Relaxed structures from a DFT study of interstitial H in amorphous InGaZnO4 of low density (4.75 g/cm³)

They can include metastable forms and reference structures, such as a clean host or a free molecule. Learned potentials proposed many of the starting structures, and made any amorphous part.

A periodic cell (Ga24HIn24O96Zn24, charge -1), relaxed in r2SCAN:
169
Lattice="13.6523 0 0 0 13.6523 0 0 0 13.6523" pbc="T T T"
O 0.631 0.492 0.091
Zn 7.849 5.091 0.13
In 11.037 9.591 0.206
O 6.219 0.516 0.37
O 1.764 6.493 0.54
In 12.741 12.843 0.477
O 9.735 5.057 0.576
O 11.531 7.667 0.608
O 12.686 10.744 0.647
In 2.085 1.837 0.722
O 8.898 9.524 0.814
O 7.533 6.972 1.018
O 6.696 3.917 1.133
Ga 0.634 5.155 1.137
In 5.387 7.796 1.052
Zn 9.337 13.444 1.231
Ga 7.5 10.71 1.259
O 1.823 3.77 1.427
O 3.526 8.762 1.408
O 4.141 2.017 1.45
O 11.212 13.556 1.695
Zn 5.026 0.182 1.844
Ga 2.057 7.731 1.86
O 0.467 8.575 2.035
O 6.115 9.823 2.138
O 3.739 12.458 2.066
O 8.283 12 2.228
Ga 13.614 10.377 2.287
Ga 9.842 4.917 2.383
In 4.03 10.45 2.492
O 13.412 5.749 2.645
In 12.318 7.578 2.614
O 13.538 12.346 2.55
Zn 8.433 7.203 2.682
O 8.92 0.889 2.833
O 1.68 1.324 2.806
Zn 10.644 1.641 2.895
Ga 6.5 4.348 2.879
O 1.815 10.718 2.933
In 1.884 12.934 2.942
O 10.415 6.6 3.009
In 3.321 3.216 3.083
O 10.693 3.526 3.095
O 5.555 7.364 3.109
O 4.739 4.788 3.32
O 8.1 5.251 3.294
O 12.147 9.738 3.302
O 6.187 0.239 3.41
O 2.443 6.68 3.374
Zn 11.949 12.95 3.493
Ga 7.891 13.213 3.561
Zn 6.669 8.877 3.8
Ga 4.189 6.489 3.965
O 12.161 1.224 4.053
In 0.36 2.274 4.182
O 6.879 3.205 4.317
O 8.474 8.167 4.288
O 1.88 3.733 4.402
In 0.848 5.556 4.443
Ga 5.953 1.643 4.521
O 4.135 1.983 4.644
O 3.811 10.032 4.598
Ga 2.112 10.684 4.795
Zn 11.174 3.881 4.913
O 12.308 7.44 5.024
O 2.121 12.553 5.025
O 13.089 4.032 5.101
In 10.217 7.123 5.095
Zn 12.594 9.534 5.122
O 11.324 12.505 5.32
O 8.109 12.637 5.283
In 7.888 4.736 5.516
O 6.317 9.405 5.567
O 4.051 7.165 5.676
O 0.87 9.805 5.692
O 9.941 5.13 5.766
Ga 4.62 8.967 5.93
O 0.301 1.161 6.015
Ga 9.685 12.18 6.122
In 11.829 0.73 6.255
O 5.92 1.007 6.262
O 1.004 6.209 6.379
Zn 7.656 8.265 6.363
Ga 4.188 1.808 6.507
O 11.308 2.711 6.521
Ga 1.543 13.516 6.498
O 7.016 6.288 6.56
O 9.557 7.996 6.835
Zn 13.267 3.285 6.853
O 12.298 9.432 7.031
O 9.597 0.186 7.117
In 13.081 7.382 7.096
In 7.452 0.03 7.205
O 8.159 3.47 7.165
O 2.799 0.975 7.321
O 4.942 3.264 7.322
In 2.644 7.23 7.357
O 9.486 10.903 7.395
Zn 10.014 3.642 7.632
O 3.861 9.019 7.603
O 0.845 12.324 7.678
In 0.677 10.209 7.775
Ga 6.634 3.074 8.082
O 1.012 8.229 8.214
O 7.027 8.702 8.249
O 6.779 12.089 8.261
O 12.21 0.745 8.444
O 11.635 6.523 8.405
O 0.482 3.089 8.473
Ga 10.025 7.46 8.467
Zn 7.83 10.476 8.53
In 11.223 10.453 8.513
In 6.804 6.539 8.608
Zn 4.184 4.36 8.735
O 2.869 5.682 8.675
O 7.086 1.468 8.832
Zn 10.319 0.257 8.872
Zn 1.872 1.647 8.967
Zn 5.188 9.056 9.081
O 11.113 3.736 9.195
Zn 1.361 4.687 9.193
O 6.189 4.48 9.29
O 8.81 6.374 9.363
O 13.159 10.711 9.406
H 3.994 13.46 9.438
Zn 12.533 2.405 9.544
In 13.204 12.765 9.467
O 10.399 8.877 9.594
O 10.974 12.212 9.647
O 3.006 3.062 9.692
In 5.342 12.447 9.716
Ga 11.738 5.322 9.847
O 5.381 7.242 9.929
O 0.969 0.409 10.209
O 13.495 5.237 10.349
O 5.114 10.5 10.353
O 8.043 10.453 10.537
O 9.774 0.831 10.582
In 7.829 1.304 10.768
Ga 9.509 9.57 11.04
Zn 6.337 4.198 11.2
Ga 9.067 6.28 11.181
O 6.602 13.329 11.198
O 13.264 2.566 11.418
O 10.794 5.742 11.41
Ga 3.088 3.119 11.497
In 10.46 12.746 11.633
Zn 5.692 7.035 11.739
Zn 6.442 10.237 11.686
Ga 0.472 0.966 11.914
Ga 0.136 4.278 11.903
O 7.481 5.705 11.933
O 1.981 4.537 12.009
O 9.207 7.975 12.024
O 12.475 13.27 12.037
O 7.263 2.744 12.078
O 4.691 3.65 12.201
O 10.525 10.624 12.151
O 2.336 1.692 12.319
O 6.39 8.599 12.827
Ga 7.083 12.997 12.924
O 8.934 13.237 13.041
Zn 3.082 5.678 13.073
O 4.759 6.421 13.279
Zn 11.31 5.919 13.361
Ga 8.088 8.214 13.445
O 6.681 11.286 13.37
O 13.017 4.881 13.456
In 5.753 2.487 13.609

A periodic cell (Ga24HIn24O96Zn24, charge -1), relaxed in HSE06:
169
Lattice="13.6523 0 0 0 13.6523 0 0 0 13.6523" pbc="T T T"
O 0.659 0.467 0.1
Zn 7.856 5.094 0.137
In 11.043 9.6 0.196
O 6.196 0.518 0.352
O 1.736 6.499 0.542
In 12.75 12.854 0.505
O 9.741 5.06 0.586
O 11.529 7.686 0.609
In 2.077 1.839 0.733
O 12.669 10.76 0.659
O 8.898 9.537 0.804
O 7.529 6.979 1.01
In 5.376 7.808 1.036
O 6.697 3.907 1.132
Ga 0.625 5.153 1.147
Zn 9.349 13.431 1.247
Ga 7.495 10.714 1.258
O 1.793 3.757 1.442
O 3.518 8.768 1.407
O 4.129 2.023 1.452
O 11.225 13.568 1.707
Zn 5.023 0.184 1.848
Ga 2.048 7.736 1.856
O 0.461 8.58 2.033
O 6.105 9.832 2.13
O 3.738 12.449 2.076
O 8.271 11.999 2.235
Ga 13.607 10.377 2.286
Ga 9.854 4.916 2.389
In 4.022 10.448 2.487
In 12.314 7.589 2.612
O 13.543 12.341 2.562
O 13.416 5.769 2.654
Zn 8.439 7.183 2.675
O 1.675 1.305 2.808
O 8.941 0.873 2.854
Zn 10.66 1.649 2.881
Ga 6.508 4.34 2.877
O 1.809 10.72 2.932
In 1.886 12.925 2.938
O 10.422 6.602 3.007
In 3.334 3.215 3.08
O 10.708 3.53 3.092
O 5.542 7.366 3.078
O 4.747 4.782 3.311
O 8.107 5.238 3.286
O 2.447 6.668 3.349
O 12.152 9.729 3.304
O 6.203 0.259 3.404
Zn 11.959 12.963 3.506
Ga 7.896 13.21 3.571
Zn 6.661 8.874 3.788
Ga 4.189 6.486 3.942
O 12.177 1.233 4.06
In 0.378 2.261 4.183
O 6.88 3.215 4.327
O 8.463 8.156 4.276
O 1.889 3.722 4.382
In 0.866 5.537 4.429
Ga 5.963 1.649 4.525
O 4.149 1.997 4.648
O 3.8 10.032 4.587
Ga 2.11 10.691 4.788
Zn 11.198 3.888 4.911
O 12.27 7.462 5.042
O 2.129 12.556 5.015
O 13.116 4.014 5.097
In 10.199 7.128 5.088
Zn 12.596 9.531 5.129
O 11.316 12.536 5.342
O 8.113 12.635 5.291
In 7.897 4.733 5.52
O 4.035 7.162 5.649
O 6.297 9.386 5.554
O 9.938 5.134 5.728
O 0.866 9.834 5.695
Ga 4.602 8.958 5.915
O 0.317 1.152 6.011
Ga 9.682 12.199 6.146
In 11.846 0.739 6.249
O 5.923 0.995 6.255
O 0.988 6.247 6.333
Zn 7.638 8.251 6.358
Ga 4.2 1.797 6.506
O 11.319 2.707 6.518
Ga 1.562 13.511 6.494
O 7.015 6.267 6.568
O 9.544 7.983 6.832
Zn 13.282 3.266 6.851
O 12.302 9.44 7.049
O 9.562 0.189 7.144
In 13.07 7.39 7.089
In 7.434 0.021 7.216
O 8.163 3.482 7.171
O 2.81 0.968 7.321
O 4.95 3.244 7.33
In 2.63 7.218 7.332
O 9.511 10.925 7.424
Zn 10.019 3.611 7.637
O 3.845 8.996 7.584
O 0.876 12.313 7.672
In 0.681 10.198 7.772
Ga 6.641 3.081 8.086
O 1.01 8.222 8.19
O 7.01 8.703 8.238
O 6.758 12.09 8.269
O 12.219 0.737 8.428
O 11.637 6.535 8.411
O 0.488 3.083 8.479
Ga 10.027 7.473 8.465
Zn 7.826 10.476 8.533
In 11.242 10.458 8.535
O 2.859 5.665 8.625
In 6.81 6.547 8.606
Zn 4.183 4.35 8.729
O 7.09 1.475 8.828
Zn 10.338 0.23 8.877
Zn 1.885 1.646 8.98
Zn 5.165 9.045 9.074
O 11.122 3.741 9.197
Zn 1.369 4.678 9.22
O 6.191 4.483 9.286
O 8.806 6.401 9.366
O 13.186 10.721 9.396
In 13.236 12.766 9.426
H 3.987 13.444 9.464
Zn 12.543 2.408 9.551
O 10.398 8.889 9.593
O 3.004 3.07 9.712
O 11.026 12.214 9.673
In 5.332 12.433 9.73
Ga 11.737 5.33 9.848
O 5.387 7.231 9.921
O 0.953 0.407 10.225
O 13.488 5.226 10.359
O 5.099 10.492 10.354
O 8.037 10.433 10.537
O 9.752 0.798 10.579
In 7.82 1.286 10.755
Ga 9.506 9.569 11.042
Zn 6.351 4.18 11.195
Ga 9.06 6.288 11.178
O 6.604 13.318 11.197
O 13.262 2.562 11.435
O 10.785 5.752 11.402
Ga 3.09 3.124 11.515
In 10.474 12.756 11.648
Zn 5.703 7.053 11.735
Zn 6.434 10.246 11.689
Ga 0.459 0.959 11.933
Ga 0.133 4.272 11.912
O 7.485 5.697 11.931
O 1.978 4.548 11.994
O 9.194 7.978 12.022
O 7.263 2.716 12.064
O 12.449 13.301 12.104
O 4.704 3.625 12.199
O 10.52 10.623 12.15
O 2.314 1.715 12.336
O 6.392 8.606 12.835
Ga 7.087 13.003 12.925
Zn 3.042 5.741 13.038
O 8.938 13.224 13.053
O 4.726 6.462 13.257
Zn 11.31 5.925 13.359
Ga 8.088 8.223 13.45
O 6.683 11.296 13.372
O 13.017 4.88 13.461
In 5.761 2.484 13.605

A periodic cell (Ga24HIn24O96Zn24, charge +1), relaxed in r2SCAN:
169
Lattice="13.6523 0 0 0 13.6523 0 0 0 13.6523" pbc="T T T"
O 0.623 0.519 0.001
Zn 7.866 5.084 0.168
In 10.972 9.597 0.186
O 6.12 0.514 0.273
In 12.775 12.811 0.323
O 9.739 5.072 0.617
O 1.749 6.501 0.622
O 11.482 7.684 0.615
O 12.622 10.745 0.635
In 2.06 1.836 0.796
O 8.846 9.537 0.876
O 7.521 6.961 1.073
Zn 9.456 13.528 1.117
O 6.699 3.921 1.158
Ga 0.603 5.167 1.195
In 5.361 7.703 1.182
Ga 7.495 10.775 1.31
O 4.131 2.059 1.479
O 1.796 3.781 1.465
O 3.55 8.758 1.482
O 11.324 13.649 1.58
Zn 4.969 0.189 1.784
Ga 2.049 7.76 1.919
O 0.46 8.616 1.99
O 8.357 12.115 2.132
O 3.722 12.458 2.104
O 6.131 9.965 2.284
Ga 13.6 10.398 2.278
Ga 9.856 4.942 2.421
O 13.604 12.345 2.446
In 12.312 7.62 2.588
In 4.019 10.461 2.562
O 8.989 1.032 2.657
O 13.395 5.794 2.698
Zn 8.435 7.203 2.712
O 1.676 1.314 2.849
Zn 10.743 1.71 2.815
Ga 6.5 4.362 2.896
O 10.405 6.644 3.047
O 1.83 10.69 3.035
In 1.898 12.922 3.02
In 3.324 3.279 3.099
O 10.736 3.58 3.135
O 6.196 0.334 3.291
O 4.746 4.863 3.326
O 8.102 5.253 3.348
O 5.553 7.473 3.263
O 12.153 9.731 3.313
Zn 12.067 13.063 3.382
Ga 7.924 13.395 3.382
O 2.43 6.753 3.468
Zn 6.695 9.015 3.862
O 12.22 1.299 4.042
Ga 4.177 6.53 4.047
In 0.415 2.309 4.258
O 6.849 3.197 4.318
O 8.432 8.16 4.324
O 1.891 3.802 4.428
Ga 5.902 1.64 4.489
In 0.817 5.613 4.511
O 4.1 2.006 4.664
O 3.849 10.053 4.717
Ga 2.109 10.662 4.889
Zn 11.201 3.845 4.96
In 10.284 7.085 5.131
O 12.339 7.432 5.079
Zn 12.568 9.543 5.139
O 2.127 12.532 5.1
O 8.144 12.831 5.114
O 13.106 4.063 5.183
O 11.44 12.565 5.188
In 7.918 4.616 5.523
O 9.939 5.099 5.802
O 4.062 7.18 5.775
O 6.397 9.356 5.775
O 0.816 9.835 5.773
Ga 9.747 12.28 5.818
Ga 4.603 8.966 6.023
O 0.344 1.13 6.071
Zn 7.617 7.81 6.119
O 5.927 1.003 6.228
In 11.894 0.723 6.274
Ga 4.204 1.791 6.519
O 0.976 6.248 6.466
O 11.341 2.687 6.583
O 6.909 6.11 6.639
Ga 1.583 13.486 6.583
O 9.433 7.872 6.843
O 9.451 10.784 6.791
Zn 13.259 3.355 6.933
O 9.707 0.139 7.028
O 12.167 9.437 7.048
In 7.567 0.16 7.097
Zn 7.567 10.371 7.064
O 8.175 3.379 7.178
In 13.04 7.419 7.168
O 2.851 0.953 7.38
O 4.962 3.223 7.374
In 2.571 7.279 7.437
Zn 10.022 3.604 7.676
O 3.863 9 7.7
In 0.456 10.274 7.83
O 6.886 12.011 7.837
O 0.944 12.318 7.827
Ga 6.649 3.025 8.13
O 0.938 8.326 8.293
In 10.88 10.536 8.348
O 6.99 8.854 8.357
O 12.181 0.625 8.546
O 0.447 3.096 8.546
O 11.587 6.553 8.463
Ga 9.964 7.443 8.495
Zn 4.155 4.361 8.702
O 2.87 5.719 8.73
In 6.732 6.454 8.677
O 7.207 1.423 8.845
Zn 10.28 0.108 8.857
Zn 1.897 1.728 8.935
O 11.106 3.75 9.236
H 7.409 9.094 9.215
O 6.192 4.444 9.319
Zn 1.357 4.707 9.266
Zn 4.963 9.051 9.28
O 12.733 10.945 9.29
O 8.72 6.408 9.41
O 10.162 8.956 9.515
Zn 12.456 2.365 9.604
O 9.959 11.952 9.618
In 13.349 12.843 9.605
O 2.998 3.123 9.723
In 6.616 11.759 9.807
Ga 11.72 5.339 9.894
O 5.446 7.29 10.041
O 1.152 0.463 10.238
O 13.477 5.281 10.39
O 5.019 10.574 10.434
O 9.969 0.937 10.546
O 7.669 10.175 10.717
In 8.015 1.354 10.807
Ga 9.369 9.668 11.008
O 6.81 13.306 11.127
Zn 6.387 4.169 11.221
Ga 9.032 6.343 11.229
O 13.312 2.591 11.429
O 10.755 5.789 11.434
Ga 3.13 3.202 11.524
In 10.428 12.716 11.548
O 12.483 13.091 11.819
Ga 0.694 1.11 11.89
Ga 0.133 4.318 11.938
Zn 5.688 6.932 11.862
O 1.98 4.583 12.025
O 7.461 5.712 11.979
O 9.126 8.04 12.043
Zn 6.029 10.126 11.991
O 7.299 2.724 12.1
O 4.74 3.695 12.206
O 10.393 10.639 12.164
O 2.44 1.772 12.398
Ga 7.093 13.012 12.924
O 6.275 8.539 13.013
O 8.933 13.32 12.962
Zn 3.045 5.679 13.162
Zn 11.298 5.932 13.379
O 4.747 6.34 13.398
O 6.621 11.328 13.433
O 13.006 4.902 13.492
Ga 8.042 8.236 13.501
In 5.742 2.512 13.626

A periodic cell (Ga24HIn24O96Zn24, charge +1), relaxed in HSE06:
169
Lattice="13.6523 0 0 0 13.6523 0 0 0 13.6523" pbc="T T T"
Zn 7.87 5.088 0.174
In 10.974 9.602 0.168
O 6.09 0.518 0.257
In 12.78 12.813 0.313
O 9.743 5.076 0.626
O 1.733 6.502 0.631
O 11.48 7.701 0.61
O 12.604 10.756 0.637
In 2.05 1.834 0.816
O 8.843 9.549 0.87
O 7.515 6.971 1.062
Zn 9.466 13.516 1.127
O 6.697 3.916 1.159
Ga 0.597 5.165 1.208
In 5.348 7.707 1.162
Ga 7.491 10.782 1.315
O 4.117 2.067 1.487
O 1.762 3.763 1.488
O 3.547 8.764 1.487
O 11.341 0.003 1.566
Zn 4.966 0.193 1.794
Ga 2.044 7.765 1.917
O 0.459 8.623 1.974
O 8.352 12.116 2.141
O 3.721 12.451 2.118
O 6.126 9.989 2.296
Ga 13.593 10.397 2.27
Ga 9.869 4.944 2.426
O 13.61 12.333 2.445
In 12.312 7.631 2.576
In 4.016 10.46 2.565
O 9.015 1.018 2.671
O 13.404 5.818 2.71
Zn 8.435 7.186 2.707
Zn 10.766 1.722 2.789
O 1.665 1.285 2.85
Ga 6.508 4.358 2.897
O 10.412 6.649 3.043
O 1.831 10.685 3.04
In 1.897 12.905 3.018
In 3.338 3.283 3.098
O 10.756 3.586 3.126
O 5.544 7.476 3.23
O 6.216 0.361 3.284
O 4.755 4.86 3.325
O 8.111 5.242 3.339
O 12.165 9.716 3.312
Zn 12.079 13.075 3.378
Ga 7.935 13.398 3.39
O 2.436 6.742 3.451
Zn 6.686 9.014 3.86
O 12.236 1.303 4.036
Ga 4.18 6.533 4.03
In 0.43 2.29 4.258
O 6.855 3.211 4.33
O 8.418 8.144 4.318
O 1.898 3.785 4.412
Ga 5.915 1.65 4.492
In 0.837 5.591 4.501
O 4.118 2.02 4.666
O 3.846 10.056 4.717
Ga 2.109 10.666 4.889
Zn 11.227 3.849 4.955
In 10.27 7.086 5.121
O 12.303 7.453 5.106
Zn 12.58 9.534 5.146
O 2.124 12.533 5.096
O 8.147 12.833 5.12
O 13.134 4.042 5.182
O 11.425 12.594 5.196
In 7.929 4.617 5.529
O 9.939 5.099 5.762
O 4.058 7.186 5.753
O 6.39 9.351 5.775
O 0.816 9.861 5.784
Ga 9.743 12.292 5.839
Ga 4.598 8.964 6.019
O 0.344 1.117 6.071
Zn 7.61 7.808 6.119
O 5.935 0.998 6.221
In 11.899 0.722 6.271
O 0.967 6.289 6.423
Ga 4.213 1.779 6.515
O 11.35 2.676 6.578
O 6.917 6.102 6.646
Ga 1.587 13.475 6.587
O 9.427 7.855 6.839
O 9.456 10.802 6.818
Zn 13.271 3.321 6.931
O 9.683 0.144 7.048
In 7.555 0.148 7.104
O 12.176 9.448 7.066
Zn 7.563 10.382 7.072
O 8.178 3.401 7.191
In 13.034 7.431 7.164
O 2.856 0.946 7.372
O 4.965 3.202 7.381
In 2.562 7.272 7.418
Zn 10.03 3.569 7.685
O 3.852 8.98 7.689
In 0.461 10.272 7.838
O 0.961 12.31 7.836
O 6.869 12.017 7.855
Ga 6.652 3.027 8.129
O 0.939 8.323 8.275
O 6.98 8.863 8.358
In 10.896 10.531 8.364
O 0.463 3.085 8.55
O 11.59 6.569 8.471
Ga 9.964 7.45 8.491
O 12.188 0.614 8.552
Zn 4.152 4.346 8.703
O 2.859 5.701 8.684
In 6.742 6.443 8.675
O 7.205 1.427 8.836
Zn 10.292 0.089 8.867
Zn 1.92 1.718 8.948
O 11.123 3.755 9.236
H 7.395 9.107 9.209
O 6.194 4.442 9.315
Zn 1.36 4.699 9.284
Zn 4.943 9.034 9.279
O 12.753 10.951 9.289
O 8.719 6.42 9.408
O 10.146 8.962 9.512
Zn 12.476 2.37 9.612
O 9.996 11.937 9.632
In 13.357 12.84 9.61
O 3.007 3.119 9.746
In 6.565 11.756 9.811
Ga 11.718 5.348 9.895
O 5.45 7.272 10.023
O 1.153 0.452 10.253
O 13.47 5.271 10.399
O 4.997 10.562 10.441
O 9.935 0.913 10.551
O 7.653 10.199 10.71
In 7.994 1.335 10.792
Ga 9.347 9.679 10.998
O 6.8 13.293 11.125
Zn 6.398 4.153 11.22
Ga 9.026 6.354 11.224
O 13.33 2.587 11.445
O 10.745 5.8 11.426
Ga 3.141 3.21 11.544
In 10.414 12.71 11.557
O 12.454 13.068 11.835
Ga 0.724 1.117 11.9
Ga 0.134 4.317 11.947
Zn 5.711 6.947 11.853
O 1.981 4.592 12.011
O 7.465 5.705 11.975
O 9.098 8.049 12.032
Zn 6.02 10.144 12.006
O 7.295 2.697 12.089
O 4.754 3.683 12.212
O 10.371 10.631 12.164
O 2.444 1.792 12.425
Ga 7.085 13.02 12.926
O 6.275 8.55 13.017
O 8.924 13.299 12.974
Zn 3.011 5.744 13.121
Zn 11.298 5.936 13.375
O 4.719 6.38 13.369
O 6.614 11.341 13.445
O 13.01 4.904 13.497
Ga 8.04 8.25 13.504
O 0.64 0.502 13.648
In 5.747 2.511 13.629

A periodic cell (Ga24HIn24O96Zn24, charge +1), relaxed in r2SCAN:
169
Lattice="13.6523 0 0 0 13.6523 0 0 0 13.6523" pbc="T T T"
O 5.979 0.528 0.138
Zn 7.845 5.12 0.204
In 11.045 9.595 0.304
In 12.811 12.779 0.277
O 9.73 5.061 0.613
O 1.718 6.525 0.63
O 12.744 10.712 0.616
O 11.511 7.662 0.676
In 2.044 1.858 0.794
O 8.858 9.596 0.822
Zn 9.464 13.521 1.01
O 7.529 6.987 1.088
O 6.685 3.925 1.166
Ga 0.593 5.173 1.208
In 5.36 7.734 1.171
Ga 7.458 10.765 1.297
O 4.114 2.075 1.476
O 1.784 3.787 1.488
O 3.531 8.758 1.5
O 11.31 13.58 1.501
Zn 4.934 0.2 1.744
Ga 2.048 7.744 1.958
O 8.305 12.168 2.035
O 0.463 8.587 2.135
O 3.716 12.461 2.115
O 6.121 9.913 2.261
Ga 13.619 10.396 2.299
Ga 9.85 4.927 2.416
O 13.601 12.369 2.43
O 8.981 1.076 2.499
In 4.009 10.462 2.573
O 13.394 5.761 2.726
In 12.305 7.589 2.668
O 1.671 1.323 2.841
Zn 10.728 1.708 2.785
Zn 8.389 7.154 2.765
Ga 6.495 4.319 2.919
O 1.809 10.717 3.021
In 1.889 12.933 3.026
In 3.315 3.263 3.123
O 10.752 3.574 3.121
O 10.377 6.617 3.069
O 6.195 0.385 3.212
O 5.558 7.415 3.233
O 12.089 9.775 3.26
Zn 12.044 13.049 3.335
Ga 7.929 13.464 3.293
O 4.752 4.816 3.375
O 8.1 5.205 3.351
O 2.453 6.69 3.463
Zn 6.692 8.945 3.835
O 12.203 1.285 3.995
Ga 4.195 6.503 4.067
In 0.391 2.304 4.243
O 6.861 3.146 4.329
O 8.396 8.095 4.39
Ga 5.888 1.605 4.496
O 1.891 3.767 4.466
In 0.847 5.592 4.523
O 4.091 1.979 4.681
O 3.773 10.036 4.698
Zn 11.201 3.841 4.946
Ga 2.055 10.668 4.883
O 12.287 7.461 5.041
O 8.162 12.96 5.036
Zn 12.463 9.583 5.103
O 2.103 12.539 5.108
O 11.409 12.559 5.144
O 13.103 4.061 5.184
In 10.232 7.053 5.153
In 7.894 4.595 5.542
O 6.327 9.451 5.645
O 0.701 9.911 5.734
O 9.932 5.053 5.84
O 4.059 7.191 5.774
Ga 9.704 12.297 5.756
Ga 4.585 8.985 6.008
O 0.315 1.121 6.062
In 11.872 0.701 6.246
O 5.901 0.943 6.227
Zn 7.572 7.886 6.258
Ga 4.205 1.775 6.538
O 0.976 6.304 6.452
O 11.338 2.662 6.559
O 6.931 6.082 6.632
Ga 1.562 13.486 6.593
O 9.387 10.775 6.68
Zn 13.251 3.313 6.919
O 9.473 7.869 6.871
O 9.712 0.112 7.027
O 12.093 9.434 7.018
Zn 7.475 10.348 6.977
In 7.575 0.211 7.115
In 13.016 7.441 7.131
O 8.175 3.29 7.158
O 2.83 0.952 7.384
O 4.974 3.182 7.418
In 2.568 7.342 7.462
Zn 10.029 3.635 7.628
O 3.871 9.037 7.693
In 0.335 10.319 7.796
O 6.981 12.025 7.822
O 0.919 12.331 7.855
O 7.014 8.727 8.144
Ga 6.67 3.05 8.176
O 0.89 8.392 8.26
In 10.731 10.497 8.266
O 12.155 0.63 8.545
O 0.442 3.088 8.536
O 11.604 6.545 8.463
Ga 9.96 7.404 8.518
Zn 4.178 4.406 8.688
O 2.857 5.731 8.696
In 6.776 6.558 8.671
Zn 10.281 0.08 8.844
O 7.225 1.442 8.927
Zn 1.906 1.748 8.932
Zn 5.226 9.11 9.121
O 11.091 3.736 9.22
Zn 1.355 4.711 9.231
O 12.53 11.061 9.185
O 6.204 4.493 9.307
O 8.762 6.331 9.434
O 10.163 8.933 9.53
Zn 12.457 2.372 9.591
O 9.645 11.911 9.574
In 13.328 12.873 9.621
O 2.992 3.159 9.718
In 7.356 11.451 9.716
Ga 11.729 5.32 9.878
O 5.448 7.324 10.037
O 1.168 0.466 10.235
O 5.469 10.631 10.262
O 13.487 5.278 10.371
O 10.021 0.835 10.567
H 5.889 13.433 10.786
In 8.129 1.4 10.856
Ga 9.549 9.488 11.145
O 6.795 13.226 11.058
Zn 6.383 4.196 11.202
Ga 9.051 6.237 11.251
O 7.997 10.374 11.316
O 13.33 2.607 11.416
O 10.786 5.715 11.446
Ga 3.128 3.261 11.516
In 10.405 12.558 11.52
Zn 5.668 6.971 11.841
O 12.439 13.02 11.778
Ga 0.752 1.161 11.871
Ga 0.13 4.343 11.935
O 1.974 4.615 12.046
O 7.458 5.686 12
Zn 6.083 10.155 11.974
O 7.264 2.706 12.081
O 9.209 7.906 12.122
O 4.743 3.735 12.188
O 10.678 10.528 12.151
O 2.478 1.808 12.397
O 8.848 13.307 12.851
O 6.297 8.556 13.007
Ga 7.036 12.977 12.975
Zn 3.026 5.744 13.162
Zn 11.297 5.935 13.4
O 4.74 6.373 13.385
O 13.005 4.9 13.497
Ga 8.059 8.246 13.504
O 6.447 11.362 13.514
O 0.628 0.528 13.609
In 5.699 2.56 13.629
